Relaxed crystal structures

ScAg2In (Fm-3m), relaxed in r2SCAN:
{"group": "Fm-3m", "cell": {"a": 6.739}, "sites": [["Sc", "4a", 0, 0, 0], ["Ag", "8c", 0.25, 0.25, 0.25], ["In", "4b", 0.5, 0.5, 0.5]]}

ScAg2Ga (Fm-3m), relaxed in r2SCAN:
{"group": "Fm-3m", "cell": {"a": 6.548}, "sites": [["Sc", "4a", 0, 0, 0], ["Ag", "8c", 0.25, 0.25, 0.25], ["Ga", "4b", 0.5, 0.5, 0.5]]}

LuAg2Al (Fm-3m), relaxed in r2SCAN:
{"group": "Fm-3m", "cell": {"a": 6.697}, "sites": [["Lu", "4a", 0, 0, 0], ["Ag", "8c", 0.25, 0.25, 0.25], ["Al", "4b", 0.5, 0.5, 0.5]]}
